Relaxed point defects in ErTa2N4 (Pnma)

Each is one defect in a periodic cell, named by the atoms that it adds and removes. Nearby atoms may have rearranged, and its site needn't be the most stable one. Unless it was free, the lattice is the bulk crystal's, which may come from another functional.

One N vacancy (Er12N47Ta24), relaxed in r2SCAN:
83
Lattice="0 -9.2429 0 -9.4754 0 0 0 0 -11.0778" pbc="T T T"
N -3.592 -8.473 -10.764
N -3.581 -5.403 -10.777
N -3.581 -2.299 -10.777
N -0.788 -8.473 -10.255
N -0.796 -5.391 -10.244
N -0.796 -2.311 -10.244
Ta -5.516 -8.473 -9.917
Ta -8.794 -6.936 -9.869
Ta -5.496 -5.37 -9.91
Ta -8.813 -3.851 -9.872
Ta -5.496 -2.333 -9.91
Ta -8.794 -0.766 -9.869
Er -2.39 -6.931 -9.369
Er -2.39 -0.771 -9.369
Er -2.446 -3.851 -9.339
N -7.497 -8.473 -9.183
N -7.499 -5.378 -9.188
N -7.499 -2.324 -9.188
N -4.906 -3.851 -8.703
N -5.043 -6.955 -8.579
N -5.043 -0.747 -8.579
N -0.207 -6.948 -7.945
N -0.235 -3.851 -7.946
N -0.207 -0.754 -7.945
N -2.713 -8.473 -7.487
N -2.727 -5.412 -7.439
N -2.727 -2.29 -7.439
Er -7.148 -6.891 -7.266
Er -7.139 -3.851 -7.255
Er -7.148 -0.812 -7.266
Ta -4.072 -6.958 -6.75
Ta -4.072 -0.744 -6.75
Ta -0.832 -8.473 -6.718
Ta -0.776 -5.389 -6.684
Ta -0.776 -2.313 -6.684
Ta -4.039 -3.851 -6.649
N -5.511 -5.283 -6.419
N -5.511 -2.419 -6.419
N -8.058 -8.473 -5.785
N -8.289 -5.394 -5.821
N -8.289 -2.308 -5.821
N -1.173 -3.851 -5.256
N -1.149 -6.954 -5.247
N -1.149 -0.749 -5.247
N -3.968 -6.908 -4.705
N -3.95 -3.851 -4.676
N -3.968 -0.795 -4.705
Ta -5.552 -8.473 -4.55
Ta -8.639 -6.959 -4.396
Ta -5.476 -5.54 -4.393
Ta -5.476 -2.163 -4.393
Ta -8.639 -0.743 -4.396
Ta -8.655 -3.851 -4.341
Er -2.395 -8.473 -3.822
Er -2.35 -5.388 -3.819
Er -2.35 -2.314 -3.819
N -6.718 -3.851 -3.66
N -6.756 -6.898 -3.515
N -6.756 -0.804 -3.515
N -9.237 -8.473 -3.106
N -9.251 -5.383 -3.114
N -9.251 -2.319 -3.114
N -4.529 -8.473 -2.453
N -4.534 -5.387 -2.42
N -4.534 -2.316 -2.42
N -1.998 -6.931 -1.911
N -1.995 -3.851 -1.907
N -1.998 -0.771 -1.911
Er -7.034 -8.473 -1.745
Er -7.043 -5.388 -1.707
Er -7.043 -2.315 -1.707
Ta -0.681 -8.473 -1.246
Ta -4.006 -6.941 -1.186
Ta -0.671 -5.406 -1.235
Ta -3.964 -3.851 -1.181
Ta -0.671 -2.297 -1.235
Ta -4.006 -0.761 -1.186
N -8.683 -6.925 -0.828
N -8.689 -3.851 -0.82
N -8.683 -0.778 -0.828
N -5.904 -6.938 -0.287
N -5.904 -3.851 -0.278
N -5.904 -0.764 -0.287
